Relaxed structures from a DFT study of Mg on Si's site in Si (Fd-3m)

They can include metastable forms and reference structures, such as a clean host or a free molecule. Learned potentials proposed many of the starting structures, and made any amorphous part.

A periodic cell (MgSi511, charge -1, net moment 1 μB), relaxed in r2SCAN:
512
Lattice="21.777 0 0 0 0 21.777 0 -21.777 0" pbc="T T T"
Si 8.169 -19.053 0.003
Si 13.613 -19.054 -0.001
Si 5.446 -16.33 0.002
Si 10.89 -16.332 -0.001
Si 2.723 -13.605 0.005
Si 8.168 -13.61 0
Si 13.612 -13.611 -0.001
Si 0 -10.891 -0.001
Si 5.445 -10.888 0.001
Si 10.889 -10.888 0.001
Si 16.333 -10.89 -0.001
Si 2.722 -8.178 0.011
Si 8.166 -8.165 0.001
Si 13.61 -8.167 0.001
Si 19.054 -8.168 -0.001
Si 5.444 -5.444 0.002
Si 10.887 -5.444 0.001
Si 16.332 -5.446 0
Si 21.775 -5.447 0.003
Si 2.721 -2.723 -0.002
Si 8.166 -2.723 0.002
Si 13.61 -2.723 0.002
Si 19.052 -2.724 0.002
Si 5.445 0.001 -0.002
Si 10.9 0 0.012
Si 16.325 -0.001 0.007
Si 1.361 -20.416 1.358
Si 6.806 -20.416 1.36
Si 12.256 -20.414 1.366
Si 17.694 -20.416 1.359
Si 4.083 -17.694 1.359
Si 9.529 -17.691 1.362
Si 14.973 -17.693 1.359
Si 20.416 -17.694 1.359
Si 1.361 -14.973 1.358
Si 6.807 -14.97 1.362
Si 12.25 -14.971 1.361
Si 17.694 -14.972 1.358
Si 20.415 -12.251 1.359
Si 4.084 -12.246 1.364
Si 9.527 -12.248 1.362
Si 14.971 -12.249 1.361
Si 1.359 -9.534 1.365
Si 6.805 -9.526 1.362
Si 12.249 -9.527 1.362
Si 17.693 -9.528 1.361
Si 4.083 -6.806 1.363
Si 9.527 -6.805 1.362
Si 14.97 -6.806 1.362
Si 20.413 -6.807 1.362
Si 1.36 -4.084 1.36
Si 6.806 -4.084 1.364
Si 12.248 -4.083 1.362
Si 17.692 -4.085 1.362
Si 4.083 -1.361 1.359
Si 9.528 -1.361 1.363
Si 14.967 -1.361 1.365
Si 20.415 -1.361 1.359
Si 0 -19.055 2.72
Si 5.444 -19.054 2.721
Si 10.89 -19.053 2.722
Si 16.333 -19.054 2.719
Si 2.722 -16.332 2.72
Si 8.168 -16.33 2.722
Si 13.611 -16.332 2.721
Si 19.054 -16.332 2.718
Si 0 -13.611 2.719
Si 5.445 -13.608 2.722
Si 10.889 -13.609 2.722
Si 16.333 -13.611 2.72
Si 2.722 -10.887 2.723
Si 8.166 -10.887 2.723
Si 13.61 -10.888 2.722
Si 19.054 -10.889 2.721
Si -0.002 -8.168 2.722
Si 5.444 -8.165 2.724
Si 10.888 -8.166 2.723
Si 16.332 -8.167 2.722
Si 2.721 -5.444 2.722
Si 8.166 -5.444 2.724
Si 13.609 -5.444 2.723
Si 19.052 -5.446 2.722
Si -0.001 -2.722 2.721
Si 5.443 -2.721 2.722
Si 10.887 -2.722 2.724
Si 16.331 -2.723 2.722
Si 2.722 0.001 2.72
Si 8.167 0.001 2.722
Si 13.609 0 2.723
Si 19.054 0 2.72
Si 4.082 -20.414 4.082
Si 9.528 -20.414 4.082
Si 14.966 -20.414 4.077
Si 20.414 -20.415 4.081
Si 1.36 -17.692 4.081
Si 6.806 -17.691 4.08
Si 12.249 -17.691 4.083
Si 17.693 -17.692 4.079
Si 4.083 -14.969 4.08
Si 9.527 -14.969 4.084
Si 14.971 -14.971 4.082
Si 20.414 -14.971 4.079
Si 1.359 -12.245 4.077
Si 6.805 -12.248 4.085
Si 12.249 -12.248 4.083
Si 17.693 -12.249 4.082
Si 4.083 -9.528 4.083
Si 9.526 -9.526 4.085
Si 14.97 -9.527 4.083
Si 20.414 -9.527 4.083
Si 1.359 -6.806 4.082
Si 6.805 -6.804 4.085
Si 12.248 -6.804 4.085
Si 17.691 -6.806 4.084
Si 4.081 -4.082 4.083
Si 9.526 -4.083 4.085
Si 14.97 -4.083 4.084
Si 20.413 -4.084 4.08
Si 1.359 -1.36 4.082
Si 6.804 -1.359 4.083
Si 12.25 -1.361 4.082
Si 17.691 -1.361 4.08
Si 5.444 -21.775 5.443
Si 10.893 -21.774 5.439
Si 2.721 -19.053 5.443
Si 8.167 -19.052 5.441
Si 13.61 -19.053 5.442
Si 19.052 -19.053 5.439
Si -0.002 -16.329 5.439
Si 5.445 -16.33 5.441
Si 10.888 -16.331 5.444
Si 16.333 -16.332 5.442
Si 2.722 -13.599 5.433
Si 8.166 -13.609 5.445
Si 13.61 -13.609 5.443
Si 19.054 -13.61 5.442
Si -0.002 -10.888 5.443
Si 5.444 -10.886 5.446
Si 10.888 -10.887 5.445
Si 16.332 -10.888 5.443
Si 2.719 -8.17 5.44
Si 8.165 -8.164 5.446
Si 13.609 -8.166 5.445
Si 19.053 -8.166 5.444
Si 5.442 -5.442 5.445
Si 10.886 -5.443 5.446
Si 16.331 -5.444 5.445
Si 21.774 -5.445 5.441
Si 2.72 -2.721 5.444
Si 8.165 -2.72 5.445
Si 13.608 -2.722 5.445
Si 19.052 -2.723 5.44
Si 16.32 0 5.432
Si 21.775 0.001 5.443
Si 1.357 -20.412 6.804
Si 6.805 -20.411 6.802
Si 12.251 -20.414 6.804
Si 17.674 -20.414 6.785
Si 4.082 -17.687 6.801
Si 9.527 -17.692 6.805
Si 14.97 -17.691 6.803
Si 20.414 -17.693 6.8
Si 1.359 -14.952 6.786
Si 6.805 -14.97 6.805
Si 12.248 -14.969 6.805
Si 17.694 -14.971 6.804
Si 4.083 -12.248 6.805
Si 9.526 -12.248 6.806
Si 14.97 -12.248 6.805
Si 20.414 -12.248 6.804
Si 1.359 -9.528 6.805
Si 6.804 -9.525 6.807
Si 12.248 -9.526 6.806
Si 17.691 -9.526 6.805
Si 4.082 -6.811 6.799
Si 9.524 -6.802 6.808
Si 14.97 -6.805 6.806
Si 20.414 -6.805 6.806
Si 1.356 -4.083 6.802
Si 6.801 -4.079 6.809
Si 12.247 -4.083 6.807
Si 17.692 -4.083 6.805
Si 4.079 -1.357 6.804
Si 9.536 -1.36 6.796
Si 14.97 -1.361 6.804
Si 20.409 -1.36 6.8
Si 8.182 -21.77 8.15
Si 2.72 -16.304 8.138
Si 19.024 0.002 8.137
Si 2.719 -21.773 8.165
Si 5.442 -19.051 8.164
Si 10.891 -19.052 8.165
Si 16.33 -19.053 8.163
Si 21.772 -19.051 8.164
Si 8.165 -16.332 8.167
Si 13.61 -16.33 8.164
Si 19.055 -16.332 8.165
Si -0.002 -13.608 8.164
Si 5.444 -13.608 8.167
Si 10.887 -13.609 8.166
Si 16.332 -13.61 8.165
Si 2.721 -10.888 8.166
Si 8.166 -10.886 8.166
Si 13.609 -10.887 8.166
Si 19.052 -10.888 8.164
Si 5.442 -8.164 8.169
Si 10.886 -8.164 8.167
Si 16.331 -8.165 8.166
Si 21.774 -8.168 8.166
Si 2.715 -5.456 8.153
Si 8.162 -5.44 8.17
Si 13.608 -5.444 8.166
Si 19.054 -5.443 8.168
Si 5.438 -2.715 8.17
Si 10.887 -2.72 8.168
Si 16.33 -2.723 8.166
Si 21.773 -2.72 8.164
Si 13.61 0.001 8.166
Si 4.07 -20.4 9.523
Si 9.531 -20.411 9.527
Si 14.972 -20.416 9.527
Si 20.377 -20.422 9.488
Si 1.367 -17.658 9.49
Si 6.803 -17.692 9.529
Si 12.252 -17.691 9.526
Si 17.692 -17.693 9.526
Si 4.084 -14.971 9.525
Si 9.527 -14.97 9.528
Si 14.97 -14.97 9.526
Si 20.416 -14.971 9.527
Si 1.361 -12.25 9.527
Si 6.806 -12.247 9.527
Si 12.248 -12.248 9.527
Si 17.692 -12.248 9.526
Si 4.081 -9.527 9.529
Si 9.525 -9.525 9.528
Si 14.97 -9.526 9.527
Si 20.413 -9.53 9.527
Si 1.356 -6.807 9.528
Si 6.8 -6.8 9.532
Si 12.247 -6.804 9.528
Si 17.692 -6.805 9.528
Si 4.073 -4.096 9.513
Si 9.524 -4.079 9.531
Si 14.968 -4.084 9.526
Si 20.414 -4.081 9.53
Si 6.825 -1.35 9.508
Si 12.249 -1.359 9.528
Si 17.692 -1.362 9.525
Si 1.344 -1.347 9.523
Si 21.733 -21.752 10.849
Si 10.889 -21.775 10.889
Si 5.471 -21.75 10.861
Si 8.169 -19.051 10.89
Si 13.612 -19.054 10.888
Si 19.054 -19.053 10.884
Si 2.697 -19.015 10.851
Si -0.001 -16.334 10.884
Si 5.439 -16.336 10.893
Si 10.892 -16.33 10.887
Si 16.331 -16.33 10.886
Si 2.721 -13.612 10.888
Si 8.166 -13.608 10.888
Si 13.61 -13.608 10.887
Si 19.053 -13.609 10.886
Si -0.001 -10.889 10.888
Si 5.443 -10.888 10.889
Si 10.887 -10.886 10.888
Si 16.331 -10.888 10.887
Si 2.72 -8.166 10.889
Si 8.164 -8.164 10.89
Si 13.608 -8.165 10.888
Si 19.053 -8.169 10.888
Si 5.437 -5.438 10.895
Si 10.887 -5.442 10.89
Si 16.33 -5.444 10.888
Si 21.774 -5.444 10.892
Si 2.695 -2.739 10.869
Si 8.162 -2.715 10.894
Si 13.61 -2.721 10.889
Si 19.057 -2.717 10.893
Si 16.334 0.001 10.888
Si 1.289 -20.348 12.12
Si 4.235 -1.501 12.097
Si 17.697 -20.417 12.248
Si 9.532 -17.687 12.25
Si 14.973 -17.694 12.249
Si 1.362 -14.976 12.248
Si 6.807 -14.971 12.248
Si 12.252 -14.969 12.249
Si 17.684 -14.962 12.248
Si 4.083 -12.251 12.25
Si 20.416 -12.252 12.25
Si 9.528 -12.248 12.25
Si 14.968 -12.246 12.249
Si 12.25 -9.528 12.249
Si 17.692 -9.53 12.25
Si 9.533 -6.811 12.25
Si 14.97 -6.806 12.25
Si 17.692 -4.086 12.248
Si 14.973 -1.361 12.249
Si 6.809 -20.4 12.262
Si 12.25 -20.414 12.25
Si 4.082 -17.705 12.251
Si 20.402 -17.682 12.254
Si 1.359 -9.528 12.251
Si 6.803 -9.527 12.251
Si 4.078 -6.805 12.254
Si 20.41 -6.808 12.251
Si 1.345 -4.083 12.265
Si 6.819 -4.096 12.259
Si 12.249 -4.082 12.251
Si 9.528 -1.357 12.253
Si 20.425 -1.36 12.251
Mg 2.711 -21.769 13.621
Si 8.167 -21.773 13.613
Si 10.889 -19.053 13.611
Si 16.336 -19.056 13.609
Si 21.774 -19.054 13.577
Si 5.481 -19.015 13.635
Si 2.724 -16.34 13.608
Si 8.195 -16.304 13.613
Si 13.612 -16.332 13.61
Si 19.042 -16.321 13.605
Si 0.001 -13.614 13.609
Si 5.444 -13.612 13.611
Si 10.9 -13.599 13.61
Si 16.327 -13.605 13.61
Si 2.722 -10.889 13.611
Si 8.166 -10.888 13.611
Si 13.609 -10.887 13.611
Si 19.055 -10.89 13.61
Si -0.002 -8.166 13.612
Si 5.443 -8.166 13.612
Si 10.892 -8.17 13.613
Si 16.321 -8.178 13.61
Si 8.179 -5.456 13.617
Si 19.025 -5.472 13.613
Si 2.718 -5.443 13.614
Si 13.61 -5.444 13.611
Si 21.736 -2.756 13.639
Si 5.463 -2.739 13.637
Si 10.889 -2.721 13.612
Si 16.334 -2.723 13.611
Si 13.612 0.001 13.611
Si 19.06 -0.002 13.608
Si 9.529 -20.412 14.975
Si 14.974 -20.416 14.972
Si 20.439 -20.428 14.962
Si 4.212 -20.348 15.043
Si 1.373 -17.72 14.96
Si 6.842 -17.658 14.965
Si 12.251 -17.692 14.972
Si 17.7 -17.697 14.97
Si 4.084 -14.976 14.97
Si 9.547 -14.952 14.973
Si 14.974 -14.973 14.972
Si 20.419 -14.979 14.97
Si 1.361 -12.253 14.971
Si 6.805 -12.25 14.972
Si 17.695 -12.252 14.972
Si 12.255 -12.245 14.973
Si 4.082 -9.528 14.973
Si 9.527 -9.528 14.973
Si 14.967 -9.534 14.973
Si 20.415 -9.529 14.972
Si 1.357 -6.805 14.975
Si 6.804 -6.807 14.976
Si 12.25 -6.806 14.973
Si 17.674 -6.825 14.973
Si 4.067 -4.083 14.987
Si 9.53 -4.083 14.977
Si 14.972 -4.084 14.972
Si 20.379 -4.119 14.965
Si 1.287 -1.478 15.045
Si 12.25 -1.36 14.973
Si 17.697 -1.362 14.971
Si 6.809 -1.347 14.988
Si 2.755 -19.054 16.335
Si 8.168 -19.05 16.337
Si 13.613 -19.055 16.332
Si 19.069 -19.067 16.321
Si 0.012 -16.348 16.32
Si 5.448 -16.334 16.334
Si 10.893 -16.329 16.334
Si 16.337 -16.336 16.33
Si 2.724 -13.614 16.331
Si 8.169 -13.608 16.334
Si 13.613 -13.611 16.333
Si 19.059 -13.615 16.33
Si 0 -10.89 16.332
Si 5.444 -10.889 16.333
Si 10.89 -10.888 16.334
Si 16.334 -10.891 16.333
Si 2.721 -8.166 16.334
Si 8.166 -8.168 16.335
Si 13.611 -8.168 16.334
Si 19.052 -8.17 16.334
Si 5.44 -5.444 16.335
Si 10.891 -5.445 16.335
Si 16.33 -5.447 16.335
Si 21.772 -5.444 16.337
Si 8.168 -2.72 16.336
Si 13.612 -2.722 16.333
Si 19.054 -2.726 16.335
Si 10.889 0.001 16.335
Si 16.336 -0.001 16.331
Si 21.767 -0.035 16.342
Si 5.483 -21.752 16.377
Si 2.693 -2.756 16.373
Si 1.37 -20.428 17.671
Si 6.844 -20.422 17.732
Si 12.252 -20.415 17.695
Si 17.699 -20.418 17.691
Si 4.078 -17.682 17.707
Si 9.532 -17.693 17.695
Si 14.974 -17.694 17.693
Si 20.423 -17.702 17.686
Si 1.362 -14.979 17.69
Si 6.805 -14.971 17.694
Si 12.253 -14.971 17.695
Si 17.697 -14.975 17.692
Si 4.083 -12.252 17.693
Si 14.973 -12.251 17.694
Si 20.416 -12.252 17.693
Si 9.528 -12.248 17.696
Si 1.36 -9.529 17.695
Si 6.806 -9.53 17.696
Si 12.249 -9.527 17.696
Si 17.693 -9.531 17.695
Si 4.082 -6.808 17.7
Si 9.527 -6.805 17.696
Si 14.97 -6.807 17.696
Si 20.415 -6.809 17.694
Si 1.367 -4.119 17.73
Si 6.802 -4.08 17.695
Si 12.252 -4.084 17.696
Si 17.691 -4.084 17.694
Si 4.081 -1.36 17.684
Si 9.532 -1.36 17.7
Si 14.973 -1.361 17.694
Si 20.397 -1.356 17.712
Si 0.011 -19.067 19.041
Si 19.061 -16.339 19.048
Si 2.724 -0.002 19.049
Si 5.448 -19.053 19.055
Si 10.893 -19.053 19.058
Si 16.336 -19.057 19.051
Si 2.728 -16.321 19.067
Si 8.167 -16.332 19.055
Si 13.614 -16.332 19.055
Si 0.002 -13.615 19.05
Si 5.446 -13.609 19.056
Si 10.89 -13.61 19.055
Si 16.336 -13.613 19.053
Si 2.722 -10.89 19.055
Si 8.168 -10.888 19.057
Si 13.611 -10.889 19.055
Si 19.054 -10.892 19.055
Si -0.002 -8.17 19.057
Si 5.445 -8.169 19.056
Si 10.888 -8.166 19.056
Si 16.333 -8.168 19.055
Si 2.719 -5.472 19.084
Si 8.164 -5.442 19.055
Si 13.61 -5.446 19.057
Si 19.054 -5.445 19.055
Si 5.439 -2.717 19.052
Si 10.892 -2.723 19.057
Si 16.33 -2.724 19.057
Si 21.774 -2.726 19.055
Si 8.196 0.002 19.085
Si 13.612 0 19.055
Si 19.039 -0.006 19.071
Si 4.084 -20.417 20.412
Si 9.548 -20.414 20.436
Si 14.974 -20.416 20.415
Si 20.418 -20.418 20.41
Si 1.362 -17.697 20.41
Si 6.806 -17.693 20.418
Si 12.253 -17.692 20.417
Si 17.697 -17.695 20.412
Si 4.085 -14.962 20.425
Si 9.528 -14.971 20.416
Si 14.974 -14.972 20.415
Si 20.417 -14.975 20.412
Si 1.361 -12.252 20.414
Si 17.694 -12.252 20.415
Si 6.806 -12.248 20.417
Si 12.25 -12.249 20.416
Si 4.083 -9.53 20.418
Si 9.527 -9.526 20.418
Si 14.971 -9.528 20.416
Si 20.414 -9.531 20.416
Si 1.359 -6.825 20.435
Si 6.805 -6.805 20.417
Si 12.248 -6.806 20.418
Si 17.693 -6.806 20.416
Si 4.084 -4.086 20.417
Si 9.527 -4.083 20.417
Si 14.97 -4.085 20.418
Si 20.415 -4.084 20.418
Si 1.362 -1.362 20.412
Si 6.808 -1.362 20.418
Si 12.252 -1.361 20.418
Si 17.681 -1.362 20.428
Si 2.724 -19.056 21.773
Si 19.058 -19.057 21.773
Si 0.002 -16.336 21.773
Si 16.336 -16.334 21.774
Si 19.056 -13.613 21.774
Si 0.001 -0.001 21.773
